Relaxed structures: Cu3AsS4

In Cu3AsS4, a fraction x of the Cu atoms was replaced by Ag. Every composition used one cell of 16 atoms with 6 of these sites, and the atoms and the lattice relaxed.

Cu3AsS4 (Fmm2), relaxed in r2SCAN (VASP):
{"group": "Fmm2", "cell": {"a": 7.433, "b": 7.437, "c": 10.474}, "sites": [["As", "4a", 0, 0, 0.5001], ["Cu", "4a", 0, 0, 0.9998], ["Cu", "8b", 0.25, 0.25, 0.2499], ["S", "8c", 0, 0.2465, 0.3744], ["S", "8d", 0.2466, 0, 0.6257]]}

Cu3AsS4 (Fmm2), relaxed in PBEsol (VASP):
{"group": "Fmm2", "cell": {"a": 7.396, "b": 7.397, "c": 10.421}, "sites": [["As", "4a", 0, 0, 0.5], ["Cu", "4a", 0, 0, 0], ["Cu", "8b", 0.25, 0.25, 0.25], ["S", "8c", 0, 0.2491, 0.8727], ["S", "8d", 0.249, 0, 0.1273]]}

Cu2AgAsS4 (C2), relaxed in r2SCAN (VASP):
{"group": "C2", "cell": {"a": 7.563, "b": 10.907, "c": 5.349, "beta": 134.98}, "sites": [["Ag", "2b", 0, 0.2499, 0.5], ["As", "2a", 0, 0.4999, 0], ["Cu", "2a", 0, 0.0003, 0], ["Cu", "2b", 0, 0.7501, 0.5], ["S", "4c", 0.226, 0.6166, 0.4882], ["S", "4c", 0.2378, 0.8833, 0.964]]}

Cu2AgAsS4 (C2), relaxed in PBEsol (VASP):
{"group": "C2", "cell": {"a": 7.517, "b": 10.804, "c": 5.316, "beta": 134.99}, "sites": [["Ag", "2b", 0, 0.75, 0.5], ["As", "2a", 0, 0.5, 0], ["Cu", "2a", 0, 0, 0], ["Cu", "2b", 0, 0.25, 0.5], ["S", "4c", 0.2318, 0.3812, 0.4978], ["S", "4c", 0.234, 0.1188, 0.9658]]}

CuAg2AsS4 (C2), relaxed in r2SCAN (VASP):
{"group": "C2", "cell": {"a": 8.046, "b": 10.346, "c": 5.688, "beta": 134.98}, "sites": [["Ag", "2a", 0, 0, 0], ["Ag", "2b", 0, 0.7504, 0.5], ["As", "2a", 0, 0.5, 0], ["Cu", "2b", 0, 0.2496, 0.5], ["S", "4c", 0.2046, 0.3753, 0.4471], ["S", "4c", 0.2422, 0.6247, 0.0373]]}

CuAg2AsS4 (started in C2), relaxed in PBEsol (VASP):
{"group": "I-4", "cell": {"a": 5.592, "c": 10.413}, "sites": [["Ag", "2b", 0, 0, 0.5], ["Ag", "2d", 0, 0.5, 0.75], ["As", "2a", 0, 0, 0], ["Cu", "2c", 0, 0.5, 0.25], ["S", "8g", 0.2118, 0.7534, 0.126]]}

CuAg5As2S8 (C2), relaxed in PBEsol (VASP):
{"group": "C2", "cell": {"a": 7.939, "b": 10.708, "c": 7.932, "beta": 90.03}, "sites": [["Ag", "2a", 0, 0.0076, 0], ["Ag", "2a", 0, 0.4986, 0], ["Ag", "2b", 0, 0.4911, 0.5], ["Ag", "4c", 0.2364, 0.2507, 0.256], ["As", "4c", 0.2434, 0.7499, 0.2548], ["Cu", "2b", 0, 0.0017, 0.5], ["S", "4c", 0.0147, 0.6332, 0.2519], ["S", "4c", 0.0273, 0.1237, 0.7315], ["S", "4c", 0.2314, 0.8785, 0.4787], ["S", "4c", 0.2486, 0.8645, 0.0218]]}

Ag3AsS4 (started in I-42m), relaxed in PBEsol (VASP):
{"group": "Fmm2", "cell": {"a": 7.959, "b": 7.96, "c": 11.047}, "sites": [["Ag", "4a", 0, 0, 0], ["Ag", "8b", 0.25, 0.25, 0.25], ["As", "4a", 0, 0, 0.5], ["S", "8c", 0, 0.2277, 0.3831], ["S", "8d", 0.2277, 0, 0.6169]]}
